Relaxed structures: Fm-3m MgSe(100) on Fm-3m LiF(100)

1 cell of MgSe(100) on 2 of LiF(100), with [01-1] along [001]; the film is strained by +2.9% and +2.9% in the plane and −1.4% along its normal. The learned potential PET-MAD placed the film on the substrate, for up to three pairs of terminations. DFT then relaxed up to 6 Å on each side of the interface, with the rest of the substrate held and the rest of the film rigid, and the same atoms of each slab alone.

The interface (18 F, 18 Li, 7 Mg and 7 Se atoms), relaxed in r2SCAN+rVV10:
50
Lattice="2.8046 2.8046 0 -2.8046 2.8046 0 0 0 48" pbc="T T F"
F -1.398 1.402 6.55
Li -2.803 2.803 6.633
Li 0.001 2.803 6.633
F -1.398 4.207 6.55
Li -1.398 1.404 8.566
F -2.802 2.804 8.577
F 0.003 2.804 8.577
Li -1.398 4.209 8.566
Li 0 0 10.566
F -1.402 1.402 10.566
F 1.402 1.402 10.566
Li 0 2.805 10.566
F 0 0 12.549
Li -1.402 1.402 12.549
Li 1.402 1.402 12.549
F 0 2.805 12.549
Li 0 0 14.532
F -1.402 1.402 14.532
F 1.402 1.402 14.532
Li 0 2.805 14.532
F 0 0 16.516
Li -1.402 1.402 16.516
Li 1.402 1.402 16.516
F 0 2.805 16.516
Li 0 0 18.505
F -1.402 1.403 18.5
Li -0.001 2.805 18.504
F -1.401 4.207 18.499
Li -1.402 4.207 20.424
Li -1.402 1.402 20.523
F -2.803 2.805 20.514
F 0.001 2.805 20.515
F -1.4 1.403 22.357
Li 0.001 0.002 22.702
Li 0.001 2.807 22.699
F -1.4 4.207 23.123
Se -1.4 1.402 25.309
Mg -1.396 4.207 25.332
Mg -1.4 1.403 27.982
Se -1.399 4.206 27.992
Se -1.399 1.402 30.679
Mg -1.399 4.206 30.679
Mg -1.399 1.402 33.367
Se -1.399 4.206 33.367
Se -1.399 1.402 36.054
Mg -1.399 4.206 36.054
Se -1.399 4.203 38.704
Mg -1.39 1.406 38.796
Mg -1.393 4.212 41.3
Se -1.397 1.4 41.498

The strained slab of Fm-3m MgSe(100) alone (7 Mg and 7 Se atoms), relaxed in r2SCAN+rVV10:
14
Lattice="2.8046 2.8046 0 -2.8046 2.8046 0 0 0 30.24" pbc="T T F"
Se 1.406 4.201 6.966
Mg -1.398 4.203 7.186
Mg -1.398 1.398 9.686
Se -1.399 4.202 9.773
Se -1.399 1.401 12.433
Mg -1.399 4.206 12.433
Mg -1.399 1.401 15.12
Se -1.399 4.206 15.12
Se -1.399 1.401 17.807
Mg -1.399 4.206 17.807
Mg -1.39 1.406 20.549
Se -1.399 4.203 20.458
Mg -1.393 4.211 23.053
Se -1.397 1.4 23.251
